Relaxed crystal structures

ZnBe2N2 (R-3m), relaxed in r2SCAN:
{"group": "R-3m", "cell": {"a": 2.977, "c": 17.319}, "sites": [["Zn", "3a", 0, 0, 0], ["N", "6c", 0, 0, 0.1049], ["Be", "6c", 0, 0, 0.2091]]}

ZnBe2N2 (R3m), relaxed in r2SCAN:
{"group": "R3m", "cell": {"a": 2.949, "c": 16.275}, "sites": [["N", "3a", 0, 0, 0], ["Be", "3a", 0, 0, 0.1036], ["Be", "3a", 0, 0, 0.3473], ["N", "3a", 0, 0, 0.4712], ["Zn", "3a", 0, 0, 0.8822]]}

ZnBe5N4 (P3m1), relaxed in r2SCAN:
{"group": "P3m1", "cell": {"a": 2.894, "c": 10.304}, "sites": [["N", "1a", 0, 0, 0], ["Zn", "1b", "1/3", "2/3", 0.1208], ["N", "1b", "1/3", "2/3", 0.3103], ["Be", "1a", 0, 0, 0.3265], ["Be", "1b", "1/3", "2/3", 0.4735], ["N", "1a", 0, 0, 0.5376], ["Be", "1c", "2/3", "1/3", 0.6203], ["N", "1c", "2/3", "1/3", 0.7777], ["Be", "1a", 0, 0, 0.7927], ["Be", "1c", "2/3", "1/3", 0.9415]]}

ZnBe5N4 (R3m), relaxed in r2SCAN:
{"group": "R3m", "cell": {"a": 2.893, "c": 30.885}, "sites": [["N", "3a", 0, 0, 0], ["Zn", "3a", 0, 0, 0.7075], ["N", "3a", 0, 0, 0.7702], ["Be", "3a", 0, 0, 0.4432], ["Be", "3a", 0, 0, 0.8248], ["N", "3a", 0, 0, 0.5121], ["Be", "3a", 0, 0, 0.2071], ["N", "3a", 0, 0, 0.2597], ["Be", "3a", 0, 0, 0.9334], ["Be", "3a", 0, 0, 0.3143]]}

ZnBe3WN4 (R3m), relaxed in r2SCAN:
{"group": "R3m", "cell": {"a": 2.892, "c": 31.491}, "sites": [["N", "3a", 0, 0, 0], ["Zn", "3a", 0, 0, 0.3717], ["N", "3a", 0, 0, 0.4329], ["Be", "3a", 0, 0, 0.1065], ["Be", "3a", 0, 0, 0.4866], ["N", "3a", 0, 0, 0.173], ["Be", "3a", 0, 0, 0.8673], ["N", "3a", 0, 0, 0.9181], ["W", "3a", 0, 0, 0.6237]]}

MgZnBe4N4 (R3m), relaxed in r2SCAN:
{"group": "R3m", "cell": {"a": 2.947, "c": 31.506}, "sites": [["N", "3a", 0, 0, 0], ["Zn", "3a", 0, 0, 0.3758], ["N", "3a", 0, 0, 0.4351], ["Be", "3a", 0, 0, 0.7782], ["Be", "3a", 0, 0, 0.4891], ["N", "3a", 0, 0, 0.8394], ["Mg", "3a", 0, 0, 0.2143], ["N", "3a", 0, 0, 0.5957], ["Be", "3a", 0, 0, 0.9416], ["Be", "3a", 0, 0, 0.6508]]}

MgZnBe4N4 (P2/m), relaxed in r2SCAN:
{"group": "P2/m", "cell": {"a": 5.082, "b": 2.941, "c": 5.097, "beta": 89.86}, "sites": [["Zn", "1a", 0, 0, 0], ["Mg", "1e", 0.5, 0.5, 0], ["Be", "2m", 0.3321, 0, 0.3713], ["Be", "2n", 0.835, 0.5, 0.3682], ["N", "2m", 0.3345, 0, 0.7218], ["N", "2n", 0.8311, 0.5, 0.7174]]}

MgZnBe4N4 (C2/m), relaxed in r2SCAN:
{"group": "C2/m", "cell": {"a": 11.382, "b": 2.941, "c": 5.08, "beta": 116.38}, "sites": [["Zn", "2a", 0, 0, 0], ["Mg", "2d", 0, 0.5, 0.5], ["Be", "4i", 0.1849, 0, 0.5178], ["Be", "4i", 0.6848, 0, 0.0188], ["N", "4i", 0.3587, 0, 0.6903], ["N", "4i", 0.8608, 0, 0.195]]}

ZnBeWMoN4 (P3m1), relaxed in r2SCAN:
{"group": "P3m1", "cell": {"a": 2.887, "c": 10.685}, "sites": [["N", "1a", 0, 0, 0], ["Be", "1b", "1/3", "2/3", 0.0758], ["N", "1b", "1/3", "2/3", 0.2253], ["Mo", "1c", "2/3", "1/3", 0.3397], ["N", "1b", "1/3", "2/3", 0.4651], ["Zn", "1a", 0, 0, 0.578], ["N", "1a", 0, 0, 0.7555], ["W", "1c", "2/3", "1/3", 0.8702]]}

ZnBe3MoN4 (R3m), relaxed in r2SCAN:
{"group": "R3m", "cell": {"a": 2.89, "c": 31.382}, "sites": [["N", "3a", 0, 0, 0], ["Be", "3a", 0, 0, 0.3589], ["N", "3a", 0, 0, 0.4102], ["Be", "3a", 0, 0, 0.0828], ["Be", "3a", 0, 0, 0.4642], ["N", "3a", 0, 0, 0.1493], ["Zn", "3a", 0, 0, 0.8564], ["N", "3a", 0, 0, 0.9171], ["Mo", "3a", 0, 0, 0.6227]]}

MgZnBe4N4 (P-3m1), relaxed in r2SCAN:
{"group": "P-3m1", "cell": {"a": 2.939, "c": 10.182}, "sites": [["Zn", "1a", 0, 0, 0], ["Mg", "1b", 0, 0, 0.5], ["Be", "2d", "1/3", "2/3", 0.1853], ["N", "2d", "1/3", "2/3", 0.3618], ["Be", "2d", "1/3", "2/3", 0.6844], ["N", "2d", "1/3", "2/3", 0.8581]]}

MgZnBe4N4 (P2/m), relaxed in r2SCANh:
{"group": "P2/m", "cell": {"a": 5.072, "b": 2.935, "c": 5.083, "beta": 89.88}, "sites": [["Zn", "1a", 0, 0, 0], ["Mg", "1e", 0.5, 0.5, 0], ["Be", "2m", 0.3322, 0, 0.3715], ["Be", "2n", 0.8348, 0.5, 0.3685], ["N", "2m", 0.3345, 0, 0.7219], ["N", "2n", 0.8313, 0.5, 0.7178]]}

ZnBeWMoN4 (R3m), relaxed in r2SCAN:
{"group": "R3m", "cell": {"a": 2.88, "c": 31.34}, "sites": [["N", "3a", 0, 0, 0], ["Be", "3a", 0, 0, 0.3605], ["N", "3a", 0, 0, 0.4108], ["Mo", "3a", 0, 0, 0.7833], ["N", "3a", 0, 0, 0.4924], ["Zn", "3a", 0, 0, 0.1992], ["N", "3a", 0, 0, 0.9155], ["W", "3a", 0, 0, 0.6229]]}

ZnBeWMoN4 (Pm), relaxed in r2SCAN:
{"group": "Pm", "cell": {"a": 5.003, "b": 2.888, "c": 10.684, "beta": 90.01}, "sites": [["N", "1a", 0, 0, 0], ["N", "1b", 0.5051, 0.5, -0.0006], ["Be", "1a", 0.3356, 0, 0.0749], ["Be", "1b", 0.8356, 0.5, 0.0756], ["N", "1a", 0.3337, 0, 0.2245], ["N", "1b", 0.8388, 0.5, 0.225], ["Mo", "1a", 0.6711, 0, 0.3401], ["W", "1b", 0.1681, 0.5, 0.3385], ["N", "1a", 0.3337, 0, 0.4647], ["N", "1b", 0.8392, 0.5, 0.4655], ["Zn", "1a", 0.003, 0, 0.5793], ["Zn", "1b", 0.5036, 0.5, 0.5779], ["N", "1a", 0, 0, 0.7562], ["N", "1b", 0.5051, 0.5, 0.7557], ["W", "1a", 0.6707, 0, 0.8699], ["Mo", "1b", 0.1677, 0.5, 0.8712]]}

ZnBeWMoN4 (R3m), relaxed in r2SCAN:
{"group": "R3m", "cell": {"a": 2.882, "c": 32.239}, "sites": [["Zn", "3a", 0, 0, 0], ["Be", "3a", 0, 0, 0.4976], ["W", "3a", 0, 0, 0.9184], ["Mo", "3a", 0, 0, 0.7632], ["N", "3a", 0, 0, 0.0585], ["N", "3a", 0, 0, 0.1392], ["N", "3a", 0, 0, 0.5471], ["N", "3a", 0, 0, 0.6271]]}
